Relaxed structures from a DFT study of interstitial H in amorphous InGaZnO4 of low density (5.24 g/cm³)

They can include metastable forms and reference structures, such as a clean host or a free molecule. Learned potentials proposed many of the starting structures, and made any amorphous part.

A periodic cell (Ga24HIn24O96Zn24, charge +1), relaxed in r2SCAN:
169
Lattice="13.3354 0 0 0 13.3354 0 0 0 13.3354" pbc="T T T"
O 13.245 5.074 0.078
Ga 11.115 1.288 0.165
O 9.332 1.771 0.233
O 6.22 8.948 0.152
In 12.91 9.642 0.24
O 4.6 3.302 0.511
O 4.435 11.295 0.535
O 6.684 0.484 0.57
Ga 8.969 3.572 0.553
Ga 5.582 4.885 0.596
In 1.098 6.64 0.602
O 3.116 6.94 0.632
Zn 7.373 7.367 0.567
O 10.945 10.044 0.757
Zn 0.133 3.397 0.894
Zn 4.982 13.034 0.885
O 7.189 3.893 1.025
Zn 6.055 2.234 1.18
Ga 2.007 0.881 1.309
O 1.766 2.68 1.499
O 8.829 12.348 1.518
O 11.546 0.181 1.601
O 0.071 8.158 1.625
In 5.588 10.032 1.771
O 3.673 0.531 1.988
In 10.748 11.601 2.055
O 12.069 2.83 2.174
In 3.382 3.745 2.197
O 9.535 4.204 2.213
O 4.905 5.273 2.311
O 7.728 6.71 2.351
O 12.91 10.759 2.449
O 4.014 8.886 2.479
O 0.774 0.305 2.62
O 1.961 5.407 2.636
In 7.498 0.022 2.717
Zn 7.732 4.82 2.819
In 3.651 6.852 2.754
Ga 12.495 1.193 2.851
O 2.48 11.417 3.04
O 5.9 11.914 2.956
O 6.211 1.6 3.068
Ga 11.081 4.109 3.157
Ga 13.184 9.028 3.225
O 12.332 5.5 3.32
O 6.869 9.317 3.314
Ga 0.755 11.908 3.279
Ga 2.974 9.746 3.699
In 4.059 12.662 3.822
Ga 0.686 4.923 3.875
Ga 7.564 7.702 3.878
O 1.435 8.9 4.143
O 10.407 11.348 4.064
O 3.981 3.121 4.165
O 0.74 3.158 4.425
O 6.937 4.071 4.419
Ga 5.767 2.682 4.484
O 11.977 8.512 4.458
O 11.985 1.018 4.581
O 8.178 0.207 4.763
O 3.511 7.223 4.849
O 4.175 10.542 4.844
In 6.494 10.695 4.796
O 10.928 3.661 4.899
Zn 12.094 6.626 4.907
O 9.019 8.224 4.911
Zn 10.425 9.578 4.9
O 0.269 11.871 5.067
O 2.904 0.358 5.158
O 6.574 6.771 5.199
In 2.445 2.333 5.282
Ga 9.474 12.336 5.306
Zn 12.456 2.698 5.529
O 0.664 5.858 5.505
Zn 1.751 7.561 5.598
O 5.602 12.377 5.828
Ga 12.401 13.068 5.791
Ga 7.207 5.126 5.895
O 8.993 5.473 5.893
O 8.279 11.076 5.869
Ga 6.898 0.278 6.208
O 5.971 1.903 6.188
Zn 1.719 12.621 6.199
In 4.968 7.683 6.262
Ga 9.408 7.167 6.381
Zn 10.518 4.449 6.59
O 6.208 9.48 6.558
O 10.783 12.693 6.564
O 11.213 6.755 6.652
In 4.418 10.752 6.939
O 0.277 0.413 7.02
O 10.416 9.58 7.003
Zn 0.748 4.597 7.06
O 1.833 2.88 7.154
O 0.902 8.296 7.171
O 12.409 3.516 7.323
In 8.184 9.748 7.45
O 3.653 8.852 7.496
O 6.99 4.372 7.565
In 12.154 8.406 7.6
O 2.545 11.644 7.587
O 7.726 0.05 7.84
O 8.4 7.726 7.825
Zn 11.116 11.245 7.792
O 5.217 6.451 7.915
Zn 1.391 10.121 7.997
Ga 0.977 1.614 8.225
In 5.808 2.498 8.276
O 9.945 3.756 8.313
O 12.787 10.371 8.33
O 1.633 5.334 8.617
Ga 8.297 4.214 8.925
Ga 11.633 3.113 9.038
Zn 3.864 5.466 8.986
In 6.886 6.875 9.004
In 1.523 7.394 9.039
O 4.844 11.072 8.985
O 5.216 0.58 9.125
In 8.85 1.183 9.153
O 4.388 3.658 9.165
O 2.345 1.051 9.326
O 8.027 10.736 9.283
In 3.457 12.706 9.266
O 12.78 7.53 9.425
O 7.5 2.658 9.536
In 6.512 12.311 9.546
O 10.726 1.564 9.646
O 13.188 1.959 9.64
In 4.186 8.877 9.584
O 10.837 11.885 9.626
O 1.98 9.41 9.736
O 8.157 5.659 10.038
O 3.324 6.976 10.034
Zn 3.104 2.679 10.069
Zn 0.801 4.411 10.087
O 6.205 8.464 10.109
Zn 11.97 0.26 10.215
O 12.229 4.436 10.209
Zn 12.502 10.744 10.233
Ga 9.253 11.564 10.405
O 8.251 13.168 10.72
O 0.005 12.402 10.803
Ga 12.331 7.754 11.161
O 1.83 3.365 11.268
O 3.106 12.098 11.265
O 11.761 9.508 11.546
O 6.067 11.377 11.466
Zn 0.613 1.944 11.646
Zn 9.154 6.28 11.595
In 7.135 9.533 11.637
Zn 1.917 9.204 11.67
O 3.894 9.227 11.771
O 11.07 6.688 11.853
Ga 1.393 12.282 11.996
O 8.851 10.864 12.054
Ga 4.372 11.002 12.082
In 11.636 4.662 12.167
O 0.554 7.884 12.227
O 10.715 13.186 12.271
O 8.557 8.008 12.363
O 9.592 4.524 12.486
H 11.184 12.377 12.518
Zn 9.996 9.296 12.624
O 12.309 2.464 12.726
O 1.183 10.654 12.81
O 1.368 0.531 12.933
O 5.955 6.313 12.933
Zn 4.534 7.683 12.864
In 8.436 13.111 12.897

A periodic cell (Ga24HIn24O96Zn24, charge +1), relaxed in HSE06:
169
Lattice="13.3354 0 0 0 13.3354 0 0 0 13.3354" pbc="T T T"
O 13.247 5.077 0.078
Ga 11.108 1.29 0.165
O 9.334 1.796 0.226
O 6.224 8.953 0.181
In 12.897 9.666 0.23
O 4.598 3.314 0.54
O 4.469 11.285 0.528
O 6.67 0.501 0.559
Ga 8.972 3.591 0.558
Ga 5.572 4.893 0.619
In 1.078 6.657 0.577
Zn 7.371 7.364 0.582
O 3.079 6.968 0.667
O 10.944 10.106 0.719
Zn 0.132 3.403 0.907
Zn 4.974 13.039 0.863
O 7.194 3.916 1.025
Zn 6.07 2.254 1.182
Ga 2.004 0.891 1.299
O 1.774 2.686 1.505
O 8.804 12.381 1.51
O 11.519 0.188 1.608
O 0.031 8.16 1.583
In 5.589 10.033 1.791
O 3.662 0.51 1.974
In 10.714 11.617 2.041
O 12.079 2.827 2.19
In 3.378 3.755 2.217
O 9.542 4.206 2.217
O 4.878 5.291 2.317
O 7.733 6.723 2.374
O 12.91 10.752 2.432
O 4.039 8.881 2.51
O 0.758 0.292 2.583
In 7.477 0.023 2.726
O 1.969 5.397 2.671
Ga 12.489 1.183 2.846
Zn 7.745 4.828 2.83
In 3.628 6.857 2.776
O 2.471 11.399 3.019
O 5.885 11.924 2.973
O 6.234 1.619 3.065
Ga 11.079 4.095 3.168
Ga 13.186 9.023 3.192
O 12.327 5.476 3.349
O 6.87 9.335 3.334
Ga 0.75 11.901 3.252
Ga 2.976 9.745 3.702
In 4.025 12.65 3.792
Ga 0.686 4.921 3.895
Ga 7.565 7.717 3.895
O 10.385 11.338 4.033
O 1.445 8.861 4.089
O 3.986 3.111 4.169
O 6.934 4.079 4.429
O 11.98 8.51 4.416
Ga 5.776 2.682 4.491
O 0.753 3.165 4.454
O 12.008 1.006 4.578
O 8.175 0.196 4.76
In 6.484 10.71 4.806
O 10.898 3.622 4.897
Zn 12.101 6.641 4.913
O 3.527 7.235 4.868
O 9.026 8.215 4.92
Zn 10.436 9.568 4.889
O 4.146 10.577 4.852
O 0.29 11.873 5.044
O 2.909 0.365 5.133
O 6.585 6.771 5.21
In 2.457 2.334 5.289
Ga 9.481 12.329 5.288
Zn 12.452 2.694 5.523
O 0.664 5.864 5.512
Zn 1.75 7.564 5.591
Ga 12.422 13.056 5.781
Ga 7.207 5.126 5.908
O 8.281 11.081 5.854
O 5.624 12.354 5.875
O 8.989 5.484 5.955
Ga 6.907 0.273 6.216
O 5.962 1.885 6.184
Zn 1.74 12.617 6.185
In 4.988 7.675 6.275
Ga 9.425 7.18 6.401
O 6.214 9.478 6.541
O 10.803 12.666 6.53
Zn 10.471 4.382 6.592
O 11.227 6.798 6.654
In 4.426 10.742 6.945
O 0.289 0.389 7.016
O 10.429 9.585 6.994
O 1.82 2.861 7.148
Zn 0.735 4.587 7.064
O 0.912 8.319 7.167
O 12.389 3.506 7.325
In 8.191 9.767 7.426
O 6.996 4.307 7.542
O 3.697 8.841 7.511
In 12.168 8.417 7.611
O 2.557 11.641 7.584
O 8.418 7.767 7.835
Zn 11.109 11.245 7.798
O 7.72 0.107 7.858
O 5.296 6.443 7.911
Zn 1.383 10.139 8.018
Ga 0.979 1.591 8.221
In 5.819 2.476 8.274
O 9.923 3.736 8.336
O 12.78 10.368 8.347
O 1.623 5.345 8.606
Ga 8.272 4.216 8.924
Ga 11.624 3.095 9.04
Zn 3.922 5.463 8.972
In 6.921 6.936 9.023
In 1.547 7.397 9.01
O 4.839 11.074 8.982
O 5.215 0.572 9.142
O 4.391 3.639 9.133
In 8.824 1.209 9.197
O 8.028 10.794 9.222
O 2.353 1.034 9.309
In 3.463 12.697 9.267
O 12.809 7.536 9.415
In 6.503 12.307 9.545
O 10.71 1.55 9.639
O 13.175 1.919 9.623
O 7.478 2.673 9.569
In 4.194 8.881 9.592
O 10.822 11.874 9.635
O 2.001 9.397 9.729
O 8.157 5.674 10.018
O 3.346 6.976 9.988
Zn 3.12 2.659 10.059
Zn 0.81 4.425 10.077
O 6.213 8.493 10.127
Zn 11.968 0.247 10.181
O 12.238 4.391 10.224
Zn 12.481 10.749 10.248
Ga 9.227 11.57 10.396
O 8.236 13.171 10.742
O 13.328 12.398 10.822
Ga 12.351 7.745 11.147
O 1.832 3.354 11.237
O 3.103 12.084 11.261
O 6.061 11.358 11.452
Zn 0.611 1.946 11.635
Zn 9.166 6.277 11.587
O 11.774 9.485 11.553
Zn 1.917 9.205 11.663
In 7.124 9.526 11.68
O 11.089 6.671 11.812
O 3.896 9.22 11.777
O 8.836 10.829 12.019
Ga 1.392 12.281 11.994
Ga 4.372 10.993 12.079
In 11.646 4.663 12.166
O 0.571 7.866 12.2
O 10.67 13.182 12.3
O 8.556 7.994 12.38
O 9.615 4.536 12.502
H 11.117 12.366 12.544
Zn 9.995 9.296 12.61
O 12.313 2.455 12.74
O 1.171 10.652 12.8
O 1.389 0.531 12.922
Zn 4.516 7.684 12.898
In 8.426 13.164 12.902
O 5.934 6.32 12.959

A periodic cell (Ga24HIn24O96Zn24, charge -1), relaxed in r2SCAN:
169
Lattice="13.3354 0 0 0 13.3354 0 0 0 13.3354" pbc="T T T"
O 13.158 5.095 0.12
Ga 11.039 1.285 0.172
O 6.217 8.886 0.152
In 12.791 10.019 0.334
H 12.115 11.753 0.255
O 9.259 1.881 0.39
In 1.084 6.671 0.386
Zn 7.388 7.282 0.539
O 4.419 11.239 0.502
O 6.616 0.56 0.563
O 4.508 3.323 0.566
O 3.094 6.912 0.639
Ga 8.869 3.654 0.675
Ga 5.512 4.891 0.676
Zn 4.958 12.988 0.745
Zn 0.078 3.426 0.935
O 10.78 9.655 1.093
O 7.079 3.873 1.185
Ga 1.955 0.896 1.265
Zn 5.904 2.224 1.277
O 0.132 8.248 1.353
O 8.718 12.345 1.362
O 1.712 2.68 1.509
O 11.34 0.317 1.739
In 5.662 10.044 1.744
O 3.652 0.529 1.85
In 10.673 11.618 1.76
In 3.294 3.79 2.243
O 12.072 2.894 2.271
O 9.431 4.275 2.325
O 7.748 6.686 2.321
O 4.832 5.311 2.364
O 4.089 8.887 2.427
O 13.189 10.7 2.491
In 7.478 0.018 2.644
O 0.747 0.272 2.581
O 1.892 5.4 2.648
In 3.526 6.886 2.785
Ga 12.47 1.208 2.873
O 5.889 11.902 2.933
Zn 7.591 4.858 2.965
Ga 0.034 8.931 3.069
O 5.989 1.461 3.187
Ga 11.009 4.136 3.195
O 7.059 9.388 3.222
O 12.261 5.515 3.347
Ga 0.889 11.918 3.346
O 2.696 11.521 3.441
Ga 3.127 9.754 3.72
Ga 7.7 7.752 3.795
In 4.238 13.05 3.777
Ga 0.619 4.933 3.878
O 1.657 8.675 3.939
O 10.396 11.365 3.858
O 3.921 3.137 4.188
O 0.666 3.176 4.436
O 12.163 8.534 4.358
O 8.222 0.276 4.644
O 12.034 1.062 4.627
Ga 5.705 2.703 4.571
O 6.815 4.143 4.589
Zn 10.595 9.599 4.695
O 9.18 8.194 4.837
In 6.536 10.642 4.763
O 10.761 3.682 4.928
Zn 12.105 6.678 4.897
O 3.54 6.942 4.91
O 4.442 9.883 4.988
O 6.67 6.873 5.076
O 0.326 11.902 5.104
Ga 9.567 12.38 5.134
O 2.912 0.486 5.151
In 2.378 2.438 5.355
Zn 12.357 2.774 5.525
O 0.62 5.856 5.51
Zn 1.821 7.489 5.612
O 5.534 12.331 5.684
O 8.247 11.319 5.838
Ga 12.47 13.11 5.82
Ga 6.934 0.193 6.1
O 5.856 1.735 6.144
Ga 6.966 5.244 6.134
In 5.049 7.823 6.055
Zn 1.812 12.654 6.185
O 8.794 5.521 6.378
Ga 9.467 7.204 6.383
O 10.808 12.717 6.481
O 11.258 6.85 6.609
O 6.425 9.528 6.632
Zn 10.239 4.239 6.668
O 10.552 9.759 6.811
In 4.526 10.713 6.958
O 0.342 0.376 7.076
Zn 0.516 4.649 7.104
O 1.677 2.961 7.178
O 0.982 8.281 7.156
O 12.176 3.542 7.32
In 8.393 9.929 7.368
O 6.95 3.972 7.545
O 5.731 6.293 7.505
In 12.212 8.501 7.519
O 3.835 8.784 7.488
O 2.621 11.596 7.53
O 7.609 0.193 7.816
Zn 11.227 11.356 7.792
O 8.699 7.953 7.894
Zn 1.461 10.068 7.982
Ga 0.969 1.617 8.263
In 5.839 2.26 8.286
O 12.874 10.428 8.321
O 9.727 3.373 8.371
O 1.27 5.294 8.715
Zn 4.316 5.421 8.735
In 7.124 7.076 8.874
O 4.378 3.577 8.975
Ga 8.129 4.086 8.985
O 4.834 11.033 9.014
In 8.883 1.217 9.129
Ga 11.557 2.97 9.057
In 1.487 7.28 9.125
O 5.184 0.48 9.213
O 8.043 10.789 9.222
O 2.397 1.093 9.285
In 3.415 12.677 9.269
O 12.702 7.653 9.357
O 10.854 1.272 9.481
O 13.267 2.188 9.646
O 3.519 6.836 9.632
In 4.222 8.832 9.563
In 6.514 12.26 9.583
O 7.424 2.544 9.747
O 2.053 9.298 9.693
O 10.843 11.695 9.68
O 8.161 5.647 9.929
Zn 3.026 2.844 10.016
Zn 0.56 4.256 10.13
O 6.24 8.418 10.102
O 11.94 4.363 10.238
Zn 12.539 10.667 10.264
Ga 9.246 11.481 10.462
Zn 11.686 0.01 10.66
O 8.241 13.11 10.694
O 0.036 12.388 10.758
Ga 12.368 7.706 11.136
O 1.795 3.377 11.316
O 3.107 12.054 11.255
Zn 9.142 6.229 11.533
O 6.066 11.285 11.481
Zn 1.882 9.125 11.64
Zn 0.59 1.914 11.663
O 3.898 9.126 11.739
O 11.912 9.444 11.673
In 7.168 9.457 11.663
O 11.061 6.686 11.836
O 0.806 7.474 11.751
O 8.915 10.62 12.013
Ga 4.351 10.91 12.047
Ga 1.377 12.218 11.989
In 11.551 4.646 12.226
O 10.543 0.005 12.275
O 8.534 7.885 12.363
O 9.498 4.567 12.579
In 8.459 0.017 12.836
O 12.287 2.47 12.786
Zn 10.032 9.123 12.768
O 1.277 10.559 12.764
O 1.358 0.493 12.9
O 5.928 6.255 12.95
Zn 4.551 7.676 12.949

A periodic cell (Ga24HIn24O96Zn24, charge -1), relaxed in HSE06:
169
Lattice="13.3354 0 0 0 13.3354 0 0 0 13.3354" pbc="T T T"
O 13.161 5.101 0.124
Ga 11.042 1.291 0.169
O 6.204 8.885 0.169
In 12.778 10.038 0.332
H 12.104 11.763 0.257
O 9.268 1.908 0.376
In 1.057 6.694 0.372
O 4.449 11.24 0.489
O 6.611 0.572 0.551
O 4.513 3.324 0.59
Zn 7.369 7.276 0.556
Ga 8.88 3.674 0.676
Ga 5.504 4.891 0.686
O 3.053 6.929 0.663
Zn 4.95 13 0.744
Zn 0.078 3.431 0.946
O 10.767 9.68 1.08
O 7.091 3.897 1.175
Ga 1.959 0.902 1.272
Zn 5.933 2.242 1.277
O 0.106 8.258 1.338
O 8.705 12.383 1.354
O 1.722 2.684 1.515
O 11.332 0.315 1.729
In 10.638 11.626 1.749
In 5.644 10.039 1.753
O 3.647 0.514 1.865
O 12.082 2.884 2.285
In 3.296 3.791 2.257
O 9.444 4.276 2.327
O 7.745 6.694 2.342
O 4.811 5.321 2.359
O 4.087 8.882 2.442
O 13.21 10.7 2.479
In 7.461 0.015 2.65
O 0.741 0.267 2.569
O 1.909 5.382 2.693
In 3.514 6.883 2.793
Ga 12.462 1.19 2.866
O 5.879 11.909 2.934
Zn 7.612 4.859 2.974
Ga 0.031 8.938 3.051
O 6.021 1.485 3.178
Ga 11.012 4.119 3.206
O 7.031 9.393 3.237
Ga 0.894 11.917 3.337
O 12.261 5.49 3.375
O 2.695 11.508 3.435
Ga 3.123 9.744 3.732
Ga 7.687 7.761 3.809
O 10.383 11.363 3.84
In 4.22 13.021 3.775
Ga 0.622 4.926 3.902
O 1.645 8.678 3.93
O 3.925 3.13 4.191
O 12.154 8.535 4.325
O 0.677 3.18 4.473
O 8.216 0.257 4.64
O 12.043 1.044 4.617
Ga 5.711 2.705 4.57
O 6.81 4.152 4.594
Zn 10.588 9.594 4.689
O 9.171 8.193 4.842
In 6.524 10.65 4.77
O 10.741 3.64 4.925
Zn 12.115 6.695 4.897
O 3.546 6.983 4.909
O 4.428 9.908 4.999
O 2.923 0.485 5.144
O 6.668 6.877 5.092
O 0.341 11.906 5.095
Ga 9.566 12.368 5.127
In 2.389 2.431 5.356
Zn 12.35 2.755 5.522
O 0.621 5.864 5.518
Zn 1.81 7.497 5.604
O 5.544 12.333 5.689
O 8.254 11.295 5.818
Ga 12.48 13.1 5.812
Ga 6.934 0.206 6.096
O 5.861 1.745 6.144
Ga 6.977 5.245 6.139
In 5.057 7.819 6.067
Zn 1.82 12.655 6.187
O 8.803 5.528 6.374
Ga 9.47 7.21 6.387
O 10.821 12.694 6.459
O 11.261 6.885 6.606
O 6.421 9.531 6.616
Zn 10.219 4.208 6.658
O 10.546 9.752 6.823
In 4.528 10.703 6.965
O 0.348 0.385 7.057
Zn 0.524 4.632 7.103
O 1.704 2.949 7.177
O 0.978 8.296 7.156
O 12.182 3.527 7.317
In 8.383 9.926 7.352
O 6.961 3.974 7.548
O 5.747 6.294 7.518
In 12.212 8.51 7.533
O 3.868 8.778 7.499
O 2.631 11.595 7.532
O 7.617 0.231 7.804
Zn 11.211 11.351 7.801
O 8.681 7.959 7.885
Zn 1.451 10.08 7.999
Ga 0.978 1.612 8.256
In 5.859 2.257 8.288
O 12.864 10.428 8.333
O 9.732 3.382 8.377
O 1.26 5.305 8.708
Zn 4.333 5.409 8.743
In 7.131 7.078 8.879
O 4.407 3.563 8.991
Ga 8.136 4.087 8.985
O 4.836 11.039 9.004
In 8.875 1.214 9.138
Ga 11.563 2.964 9.054
In 1.494 7.282 9.098
O 5.198 0.476 9.215
O 8.046 10.843 9.167
O 2.407 1.071 9.266
In 3.432 12.671 9.267
O 12.717 7.661 9.353
O 10.836 1.28 9.481
O 13.271 2.173 9.631
O 3.515 6.83 9.617
In 4.225 8.813 9.568
In 6.507 12.252 9.593
O 7.434 2.546 9.746
O 2.066 9.28 9.685
O 10.824 11.7 9.688
O 8.158 5.649 9.923
Zn 3.059 2.798 10.022
Zn 0.578 4.243 10.115
O 6.248 8.421 10.095
O 11.958 4.334 10.254
Zn 12.521 10.688 10.275
Ga 9.222 11.478 10.454
Zn 11.659 0.012 10.662
O 8.228 13.109 10.71
O 0.022 12.402 10.782
Ga 12.374 7.717 11.126
O 3.106 12.042 11.245
O 1.812 3.361 11.296
Zn 9.146 6.227 11.533
O 6.064 11.253 11.461
Zn 1.881 9.127 11.631
Zn 0.603 1.916 11.668
O 3.898 9.121 11.736
In 7.15 9.427 11.685
O 11.915 9.443 11.675
O 11.071 6.684 11.806
O 0.8 7.48 11.752
O 8.901 10.56 11.963
Ga 4.353 10.903 12.04
Ga 1.379 12.22 11.989
In 11.567 4.66 12.221
O 10.522 0.02 12.28
O 8.521 7.862 12.385
O 9.529 4.579 12.592
O 1.259 10.559 12.748
In 8.452 0.074 12.84
O 12.299 2.464 12.797
Zn 10.028 9.112 12.76
O 1.39 0.489 12.902
O 5.9 6.256 12.963
Zn 4.521 7.669 12.966

A periodic cell (Ga24HIn24O96Zn24, charge +1), relaxed in r2SCAN:
169
Lattice="13.3354 0 0 0 13.3354 0 0 0 13.3354" pbc="T T T"
O 0.015 5.037 0.037
Ga 11.147 1.183 0.117
O 6.279 8.941 0.153
In 12.893 9.636 0.221
O 9.393 1.827 0.301
Zn 7.431 7.344 0.535
O 4.479 11.298 0.536
O 6.738 0.507 0.553
O 4.611 3.32 0.559
Ga 9.016 3.613 0.557
Ga 5.587 4.9 0.629
In 1.147 6.652 0.568
O 3.164 6.922 0.655
O 10.918 9.881 0.823
Zn 5.048 13.032 0.89
Zn 0.154 3.44 1.014
O 7.224 3.921 1.008
Zn 6.096 2.249 1.15
Ga 2.092 0.877 1.404
O 1.823 2.684 1.487
O 8.831 12.329 1.504
O 11.56 0.167 1.626
O 0.073 8.118 1.579
In 5.662 10.044 1.762
O 3.768 0.547 2.033
In 10.752 11.572 1.952
O 9.577 4.322 2.175
O 12.136 2.859 2.252
In 3.418 3.741 2.275
O 7.755 6.719 2.337
O 12.965 10.732 2.34
O 4.942 5.276 2.361
O 4.095 8.886 2.472
O 0.804 0.313 2.64
In 7.533 0.054 2.688
O 1.986 5.396 2.664
Ga 12.5 1.176 2.84
Zn 7.729 4.831 2.807
In 3.674 6.86 2.781
O 5.944 11.924 2.949
O 2.54 11.45 3.008
O 6.247 1.638 3.051
Ga 11.08 4.121 3.163
Ga 13.226 9.016 3.167
Ga 0.788 11.88 3.186
O 6.938 9.325 3.312
O 12.338 5.482 3.41
Ga 3.022 9.773 3.643
Ga 0.722 4.956 3.925
Ga 7.635 7.71 3.865
In 4.123 12.687 3.856
O 1.508 8.858 4.037
O 10.466 11.354 4.002
O 3.97 3.122 4.256
O 6.983 4.07 4.425
O 12.033 8.546 4.421
Ga 5.782 2.689 4.483
O 12.019 1.001 4.568
O 0.778 3.214 4.552
O 8.216 0.234 4.729
O 10.793 3.522 4.835
O 4.19 10.546 4.839
In 6.515 10.699 4.779
Zn 12.146 6.686 4.947
O 3.563 7.209 4.875
O 9.101 8.179 4.909
Zn 10.48 9.592 4.879
O 0.283 11.759 4.961
O 2.931 0.374 5.17
O 6.659 6.763 5.191
Ga 9.515 12.344 5.226
In 2.447 2.332 5.442
Zn 12.416 2.699 5.484
O 0.702 5.93 5.523
Zn 1.801 7.629 5.595
Ga 12.41 12.96 5.676
O 8.298 11.121 5.822
O 5.634 12.369 5.818
Ga 7.199 5.11 5.921
O 5.944 1.847 6.143
Zn 1.753 12.515 6.073
Ga 6.944 0.273 6.17
O 8.976 5.457 6.214
In 5.051 7.664 6.258
Ga 9.47 7.189 6.433
Zn 10.396 4.236 6.544
O 6.259 9.485 6.544
O 10.795 12.707 6.504
O 11.27 6.86 6.668
O 0.314 0.254 6.868
In 4.436 10.708 6.934
Zn 0.65 4.604 7.033
O 10.468 9.691 6.976
O 0.919 8.426 7.131
O 1.621 2.779 7.298
O 12.232 3.665 7.253
In 8.246 9.831 7.423
O 6.965 4.172 7.491
O 3.73 8.777 7.5
O 2.56 11.612 7.536
In 12.174 8.492 7.626
Zn 11.138 11.354 7.825
O 7.697 0.161 7.857
O 5.433 6.387 7.865
O 8.51 7.841 7.868
Zn 1.336 10.208 8.06
Ga 0.712 1.384 8.219
In 5.788 2.411 8.236
O 9.762 3.231 8.229
O 12.758 10.43 8.439
O 1.613 5.386 8.512
O 4.26 3.611 8.884
Ga 8.215 4.125 8.869
Zn 3.995 5.471 8.904
In 1.605 7.439 8.931
Ga 11.528 3.1 8.99
In 7.026 6.951 9.015
O 4.828 11.056 8.977
O 5.108 0.55 9.096
In 8.814 1.269 9.202
O 12.531 1.559 9.217
O 8.031 10.808 9.243
O 2.081 0.901 9.349
In 3.379 12.664 9.255
O 12.858 7.53 9.391
In 6.476 12.329 9.549
Zn 2.899 2.624 9.634
O 7.368 2.667 9.638
In 4.235 8.892 9.594
O 10.786 12.069 9.618
O 2.048 9.42 9.717
Zn 0.747 4.511 9.942
O 8.325 5.626 9.895
O 3.399 6.954 9.921
O 6.243 8.459 10.13
O 12.199 4.354 10.152
Zn 12.44 10.875 10.331
O 10.375 1.974 10.439
Ga 9.235 11.614 10.415
Zn 11.754 0.295 10.627
O 8.194 13.191 10.705
O 0.006 12.476 10.882
O 1.686 3.257 10.965
Ga 12.39 7.753 11.122
H 9.947 2.404 11.199
O 3.098 12.066 11.263
O 6.058 11.352 11.441
Zn 9.25 6.233 11.543
O 11.773 9.487 11.533
Zn 1.934 9.21 11.648
In 7.166 9.536 11.643
O 11.165 6.622 11.796
O 3.915 9.206 11.783
Zn 0.835 1.985 11.993
O 8.864 10.805 12.011
Ga 1.398 12.265 12.029
Ga 4.378 10.993 12.086
In 11.727 4.609 12.156
O 0.605 7.863 12.188
O 8.595 7.936 12.311
O 10.664 13.171 12.292
O 9.661 4.441 12.401
Zn 10.009 9.275 12.604
O 12.389 2.425 12.786
O 1.198 10.623 12.818
O 5.972 6.308 12.942
Zn 4.578 7.699 12.901
In 8.561 13.177 12.891
O 1.501 0.484 13.028
